Relaxed structures from a DFT study of interstitial O near the interface of amorphous Al2O3 on amorphous InGa3Zn2O8

They can include metastable forms and reference structures, such as a clean host or a free molecule. Learned potentials proposed many of the starting structures, and made any amorphous part.

A periodic cell (Al104Ga60In20O317Zn40, charge -1, net moment 1 μB), relaxed in HSE06:
541
Lattice="11 11 0 -11 11 0 0 0 25.3497" pbc="T T T"
Al 0.479 11.819 0.094
Ga -2.637 3.929 0.223
O 7.86 9.39 0.231
Ga -2.723 14.877 0.236
O -3.086 9.356 0.257
O 0.332 9.915 0.315
O 0.253 20.896 0.281
In 2.518 3.943 0.426
In 2.525 14.894 0.406
O -5.383 7.205 0.692
O 5.581 7.266 0.721
Zn 7.524 11.323 0.707
Zn -3.017 11.518 0.698
Zn -7.483 11.704 0.668
Zn 3.586 11.678 0.667
Ga -1.378 9.089 0.919
Ga -5.47 16.286 0.934
Ga 5.543 16.254 0.944
Ga -1.427 20.086 0.927
Ga 3.467 7.381 0.975
Ga 3.434 18.338 0.978
O -2.055 5.492 1.13
O 3.68 5.511 1.127
O 3.684 16.471 1.109
In -0.024 6.194 1.205
O 1.528 7.697 1.157
O -5.264 14.232 1.191
O 5.816 14.198 1.204
O -2.044 16.42 1.152
In -0.033 17.191 1.22
O 1.509 18.728 1.175
O -2.019 2.86 1.605
O -2.077 13.809 1.649
O 0.326 0.987 1.738
Zn -0.066 2.881 1.661
O -7.734 10.134 1.741
O -8.081 13.325 1.67
O 3.052 13.315 1.677
Zn -0.132 13.918 1.713
O 3.291 10.129 1.762
Zn 1.47 9.6 1.922
Zn -9.576 9.697 1.885
O 0.485 12.074 1.924
O -4.505 11.424 2.06
O -1.892 10.508 2.205
O 8.976 10.538 2.159
O 6.278 11.36 2.206
O 0.748 4.494 2.331
O -1.093 7.78 2.325
O 0.74 15.509 2.349
O -1.132 18.783 2.319
Ga -4.917 13.103 2.562
Ga 6.027 13.104 2.623
O -7.068 7.825 2.745
Zn -2.711 17.396 2.75
O -5.02 5.528 2.78
Zn -2.682 6.421 2.758
O 3.931 7.838 2.771
O -5.003 16.544 2.771
O -3.736 8.006 3.094
O 7.258 8.004 3.103
Ga 10.286 11.387 3.143
Ga -0.632 11.371 3.224
Zn -2.332 3.674 3.279
Ga -5.376 7.31 3.303
Ga 5.616 7.312 3.33
Zn -2.357 14.673 3.312
Ga -7.159 9.889 3.446
In -3.679 10.03 3.38
Ga 2.81 13.01 3.441
Ga 3.865 9.892 3.473
In 7.294 10.012 3.476
Ga -8.167 13.029 3.454
O 0.431 9.805 3.633
O 0.367 20.835 3.597
O -6.332 13.527 3.82
O 0.969 6.734 3.917
O 7.275 13.444 3.948
O 4.649 13.553 3.87
Zn -6.211 15.57 3.873
Zn 4.772 15.585 3.903
O 0.954 17.75 3.915
Ga -0.284 8.068 3.973
O -3.752 13.441 3.982
Ga -0.305 19.08 3.959
Ga 1.271 4.83 4.07
O -8.145 11.366 4.132
Ga 1.268 15.839 4.083
O 2.894 11.368 4.172
O -0.996 1.833 4.296
O -2.314 5.242 4.303
Zn 2.82 7.14 4.307
O -5.559 9.794 4.322
O -0.99 12.825 4.348
O -2.318 16.247 4.315
Zn 2.809 18.158 4.297
O 5.435 9.752 4.401
O 1.765 2.966 4.57
O 1.777 13.979 4.566
O 3.121 5.207 4.651
O 3.111 16.237 4.676
O -8.017 8.937 5.013
O 2.98 8.915 5.041
O -2.393 10.66 4.954
O 8.615 10.675 4.97
O -5.832 7.244 5.138
Zn -9.401 10.334 5.117
O 5.154 7.217 5.159
Zn 1.639 10.331 5.155
Ga -2.695 12.5 5.237
Ga 8.301 12.519 5.221
Ga -5.488 13.452 5.522
O -0.977 8.01 5.642
Ga 5.478 13.464 5.566
O -5.097 15.269 5.601
O 5.899 15.272 5.623
O -0.987 19.019 5.633
O 0.529 4.701 5.815
O 0.527 15.705 5.826
Zn -0.306 2.922 5.869
Ga -6.341 8.877 5.937
Zn -0.316 13.932 5.9
Ga 4.632 8.842 5.981
O 6.64 12.169 6.135
In -3.201 4.985 6.207
O -4.347 12.165 6.155
In -3.204 15.985 6.22
Zn 4.799 5.843 6.405
Zn 4.798 16.891 6.41
O -2.247 2.856 6.508
In 2.447 3.856 6.501
O -2.259 13.864 6.521
In 2.446 14.867 6.512
Zn -0.252 6.33 6.593
Zn -0.257 17.343 6.59
In -1.905 9.559 6.699
In 9.11 9.57 6.715
O 0.576 10.301 6.711
O -6.932 13.453 6.707
O 4.048 13.45 6.746
O 0.58 21.29 6.701
O -6.437 10.446 6.97
O 4.545 10.435 6.997
O -3.92 9.162 7.228
O 7.089 9.174 7.24
Ga -4.672 10.82 7.415
Ga 6.31 10.821 7.392
O 0.958 2.482 7.451
O -1.817 5.714 7.471
O 1.312 7.072 7.495
O 0.962 13.484 7.461
O -1.815 16.723 7.477
O 1.324 18.067 7.485
O 3.609 5.091 7.729
O -4.698 6.016 7.655
O 3.626 16.098 7.733
O -4.702 17.004 7.657
O -6.776 8.048 7.763
O 4.221 8.042 7.792
Ga 0.842 8.761 7.798
Zn -9.523 11.605 7.774
Zn 1.491 11.608 7.78
Ga 0.857 19.756 7.795
O -2.176 11.248 8.1
O 8.856 11.256 8.106
Ga -6.562 12.927 8.42
O -0.902 8.859 8.486
Ga 4.44 12.921 8.454
In -2.965 13.222 8.503
In 8.041 13.221 8.495
O -0.887 19.839 8.477
Ga -7.134 9.781 8.632
Zn 2.861 6.695 8.705
Ga 3.863 9.778 8.67
O -4.885 12.179 8.718
O 6.123 12.169 8.711
Zn 2.872 17.704 8.708
In -4.832 7.823 8.78
In 6.171 7.819 8.785
O -8.951 9.519 8.917
O 2.038 9.521 8.917
O -7.851 11.735 8.854
O 3.15 11.73 8.882
Ga 5.436 15.837 8.94
Ga -5.557 15.829 8.951
O -3.885 3.994 9.06
O -3.88 14.996 9.081
Ga 0.37 2.747 9.221
Zn -2.229 5.134 9.244
Ga 0.371 13.744 9.23
Zn -2.219 16.128 9.248
O -1.349 3.222 9.544
O -1.347 14.221 9.548
O -5.518 9.715 9.606
O 5.483 9.701 9.633
O -6.53 14.298 9.636
O 0.266 0.875 9.696
O 0.251 11.871 9.699
O 4.479 14.304 9.652
Ga -1.416 10.943 9.801
Ga 9.596 10.958 9.812
O 1.595 3.955 9.87
Ga -1.511 7.919 9.939
O 1.599 14.959 9.867
Ga -1.506 18.914 9.929
O -6.143 6.301 9.971
O 4.857 6.291 9.971
O -3.229 7.319 9.978
O -3.223 18.313 9.975
O -0.947 6.242 10.378
Zn 1.93 11.041 10.365
Zn -9.043 11.054 10.36
O -0.942 17.241 10.386
O 2.095 6.904 10.642
Zn 6.302 11.245 10.571
Zn -4.715 11.257 10.572
O -2.782 12.024 10.577
O 8.222 12.028 10.582
O 2.103 17.907 10.646
Ga 3.077 3.341 10.835
Ga 3.08 14.351 10.839
O -1.217 9.482 11.006
O -1.215 20.482 10.994
In 0.713 5.403 11.214
In 0.72 16.398 11.214
O -8.011 9.795 11.349
O 2.991 9.787 11.334
O -8.555 12.738 11.518
O 2.444 12.743 11.504
In -1.838 2.612 11.696
In -1.833 13.597 11.7
Zn -3.154 17.306 11.748
Zn -3.165 6.322 11.755
Ga 4.445 6.35 11.773
Ga 4.439 17.368 11.777
Ga 2.202 8.272 11.904
Ga 2.203 19.277 11.908
O 3.581 4.647 12.048
O 3.578 15.66 12.05
O -0.033 3.57 12.083
O -2.823 4.457 12.149
O -5.672 12.012 12.089
O 5.335 12.019 12.077
O -0.017 14.548 12.086
O -2.809 15.446 12.146
O -4.925 6.919 12.426
O 6.083 6.902 12.418
Zn 3.695 11.141 12.523
Zn -7.299 11.119 12.562
O -0.688 1.06 12.819
Ga 1.095 1.51 12.818
O -0.694 12.05 12.826
Ga 1.082 12.529 12.797
Ga -1.141 9.109 12.87
Ga -1.139 20.1 12.85
O 3.504 7.456 12.979
O -2.498 7.849 12.978
O 0.634 8.329 12.998
O 3.499 18.469 12.996
O -2.494 18.841 12.964
O 0.63 19.324 12.993
O 0.672 5.656 13.313
O 0.679 16.647 13.306
Ga -4.793 12.84 13.437
Ga 6.206 12.849 13.426
O -9.001 11.042 13.54
O 1.997 11.052 13.501
Ga -4.253 8.24 13.573
Ga 6.751 8.23 13.551
O -2.951 13.096 13.626
O 8.048 13.1 13.62
O -4.99 14.65 13.701
O 6.005 14.653 13.709
Al -3.173 4.097 13.841
O -4.434 10.033 13.81
O 6.579 10.024 13.791
Zn -6.863 15.118 13.783
Al -3.162 15.081 13.838
Zn 4.135 15.138 13.785
Al 0.153 4.071 13.852
Al 0.169 15.064 13.863
O 1.372 2.795 14.039
O 1.397 13.791 14.031
Al 0.726 7.075 14.294
Al 0.731 18.067 14.282
O 9.718 10.02 14.437
O -1.278 10.019 14.464
O -1.466 4.038 14.602
Ga -1.543 11.934 14.594
Ga 9.459 11.94 14.577
O -1.457 15.029 14.6
O -3.5 5.609 14.809
Al -7.232 7.514 14.848
Al 3.771 7.494 14.818
O -3.487 16.598 14.8
O 4.226 5.701 15.018
O 4.219 16.711 15.028
O -5.213 7.615 15.12
O 5.798 7.602 15.103
O -7.57 9.309 15.127
O 3.44 9.301 15.076
Al 2.074 10.473 15.134
O -5.473 12.351 15.139
O 5.541 12.35 15.133
Al -8.935 10.47 15.185
O 2.123 6.818 15.277
O -0.646 7.283 15.342
Al 6.504 10.831 15.324
O 2.115 17.824 15.285
O -0.645 18.279 15.324
Al -4.51 10.833 15.35
O 3.328 3.434 15.519
O 3.333 14.437 15.519
Al -5.102 16.78 15.635
Al -5.113 5.806 15.652
Al -2.209 6.496 15.731
Al -2.199 17.481 15.73
Al 1.504 2.525 15.817
Al 1.526 13.52 15.807
O 0.859 15.305 15.84
O -0.441 1.919 15.87
O 0.857 4.306 15.866
Al 2.562 5.136 15.857
O -2.921 11.385 15.92
O 8.09 11.378 15.911
O -0.415 12.918 15.865
Al 2.557 16.14 15.857
Al -1.015 19.989 15.937
Al -1.007 8.995 15.981
O 0.751 9.642 15.997
O -8.676 11.976 16.05
O 2.353 11.962 16.029
O 0.708 20.65 16.035
O -2.704 8.21 16.092
O -2.691 19.205 16.09
Al -6.175 13.693 16.186
Al 4.836 13.703 16.173
Al -1.159 3.569 16.381
Al -1.141 14.562 16.381
O 5.801 9.786 16.529
O -5.138 15.12 16.495
O 5.853 15.138 16.5
O -5.217 9.79 16.552
Al 6.649 8.197 16.747
Al 4.136 9.341 16.725
Al -4.349 8.221 16.78
Al -6.878 9.348 16.797
O -1.964 5.189 16.937
O -1.944 16.184 16.939
O -2.854 2.881 16.962
O -6.912 7.63 17.023
O 4.106 7.633 17.009
O -2.828 13.876 16.96
O -4.265 6.381 17.204
O -4.248 17.361 17.18
Al -3.627 4.437 17.375
Al -3.614 15.418 17.371
Al -2.969 12.215 17.494
Al 8.042 12.217 17.473
O 2.652 5.304 17.603
O -8.082 10.21 17.613
O 2.984 10.195 17.611
O 2.639 16.299 17.603
Al 1.233 9.63 17.723
O -6.615 12.943 17.676
O 4.403 12.947 17.666
O 1.648 13.587 17.747
O 1.618 2.584 17.762
Al 1.186 20.625 17.771
Al -8.247 12.039 17.915
Al 2.78 12.025 17.889
O -0.748 9.126 17.994
Al 2.926 6.979 18.137
Al 2.915 17.968 18.148
O -0.732 20.121 18.105
O -0.599 3.482 18.185
O 1.471 7.97 18.209
O -0.566 14.484 18.191
O 1.47 18.965 18.25
Al 1.267 4.345 18.325
O 6.625 11.612 18.333
O -4.371 11.624 18.361
O -1.509 11.833 18.418
Al 1.276 15.339 18.35
Al 0.006 1.817 18.522
O 0.203 5.743 18.545
O -4.044 8.538 18.51
O 6.946 8.518 18.472
O 1.032 11.233 18.507
O 9.446 11.832 18.47
Al 0.039 12.81 18.502
O -10.039 11.221 18.565
O 0.215 16.741 18.6
Al -1.444 5.076 18.942
Al -0.157 7.442 18.934
Al -3.666 17.811 18.944
Al -3.659 6.835 18.968
Al -1.439 16.066 18.956
Al -0.168 18.442 18.976
O -3.403 4.796 19.096
O -1.909 6.881 19.083
O -3.391 15.772 19.092
O -1.919 17.863 19.093
Al -5.764 12.545 19.217
Al 5.226 12.547 19.213
Al -1.457 10.264 19.256
Al 9.556 10.268 19.332
Al 6.479 10.049 19.379
O -6.282 9.347 19.542
Al -4.549 9.989 19.546
O 4.83 9.348 19.63
O 3.483 11.923 19.658
O -7.588 11.953 19.664
O 3.512 6.814 19.772
O 3.538 17.775 19.766
O 1.942 4.259 20.061
O -4.961 6.439 20.117
O 6.016 6.409 20.063
O 6.059 13.902 20.132
O 1.97 15.24 20.073
O 0.547 1.907 20.231
O 8.062 10.1 20.214
O -2.891 10.245 20.23
O 0.592 12.875 20.219
O -4.962 13.879 20.177
Al 1.154 11.125 20.394
O 2.249 9.699 20.523
Al -9.909 11.163 20.455
Al -4.79 15.665 20.545
Al 6.226 15.694 20.539
O 0.308 7.457 20.646
Al 5.005 7.824 20.615
Al -6.038 7.853 20.564
O -8.818 9.737 20.588
O -0.343 10.181 20.567
Al -7.131 10.494 20.649
O -5.309 11.432 20.603
O 5.796 11.454 20.623
O -1.125 4.715 20.662
Al 3.896 10.46 20.671
O -1.116 15.716 20.685
O 0.262 18.489 20.699
Al 3.014 5.496 20.806
Al 3.03 16.485 20.83
O -0.46 21.329 20.754
Al 1.373 3.034 21.233
Al 1.394 14.012 21.239
O -4.623 8.775 21.309
O 4.431 4.614 21.387
O 4.447 15.569 21.39
Al 0.14 5.821 21.533
Al 1.851 8.124 21.487
Al 6.67 12.806 21.478
Al 1.82 19.158 21.528
O 6.368 8.571 21.564
Al -4.365 12.727 21.587
Al 0.138 16.816 21.556
O 1.897 6.236 21.938
O -7.297 8.196 21.863
O 3.7 8.205 21.864
Al 7.705 9.575 21.874
Al -3.283 9.718 21.894
O 1.895 17.259 21.928
O -3.727 4.875 22.035
O 8.341 13.354 21.963
O -2.755 13.499 21.992
O -3.752 15.973 22.035
Al -2.031 4.228 22.139
Al -2.098 15.253 22.112
O 1.147 11.304 22.19
O -9.924 11.419 22.251
O 2.759 13.421 22.259
O -8.267 13.462 22.259
O 0.469 3.973 22.384
Al -0.291 10.067 22.358
O 0.544 14.986 22.405
O -7.055 10.912 22.479
O 4.001 10.93 22.485
O -1.827 8.973 22.611
Al -0.281 21.184 22.569
Al -6.83 14.413 22.657
Al 4.21 14.354 22.658
O -1.805 20.056 22.695
O -1.13 6.011 22.77
O 7.202 11.114 22.824
O -4.004 11.157 22.765
O 5.703 13.42 22.841
O -5.374 13.479 22.85
O -1.144 16.994 22.807
O -1.274 11.485 22.88
O 0.901 8.792 22.981
Al -8.458 11.826 23.035
Al 2.537 11.788 23.038
O 0.904 19.835 23.035
Al -4.346 5.771 23.442
O -5.911 6.4 23.383
Al -4.371 16.838 23.446
O 5.057 6.447 23.453
Al -1.676 7.465 23.526
Al -6.708 7.91 23.474
Al 4.29 7.972 23.474
Al -5.598 10.821 23.53
Al 5.47 10.859 23.506
Al 8.531 12.381 23.456
Al -1.675 18.479 23.538
Al -2.238 12.775 23.59
O -1.692 3.759 23.938
O 10.017 11.475 23.863
O -1.632 14.65 23.936
O -3.348 7.121 24.019
O -3.351 18.174 24.026
Al 0.073 3.956 24.061
O -5.506 9.13 24.081
O 5.478 9.193 24.109
Al 0.129 15.005 24.081
O -6.938 14.541 24.417
O 4.119 14.489 24.413
O -8.034 8.035 24.629
O 2.971 8.111 24.633
Al 1.135 8.433 24.748
O -8.9 11.544 24.68
O 2.118 11.591 24.704
O -4.308 4.592 24.825
O -3.533 13.139 24.825
Al -5.324 13.584 24.753
Al 5.765 13.605 24.775
Al 1.124 19.396 24.776
O -5.943 11.888 24.883
O 5.18 11.873 24.915
O 7.582 12.912 24.863
O -4.305 15.723 24.859
O 0.956 5.146 24.994
O -0.638 7.73 24.957
O -1.281 11.919 24.964
O 0.981 16.233 24.986
O -0.671 18.712 24.982
O 0.525 2.59 25.072
Al -4.315 8.229 25.064
Al 6.64 8.241 25.053
Al 0.406 0.753 25.216
O 0.687 13.701 25.167
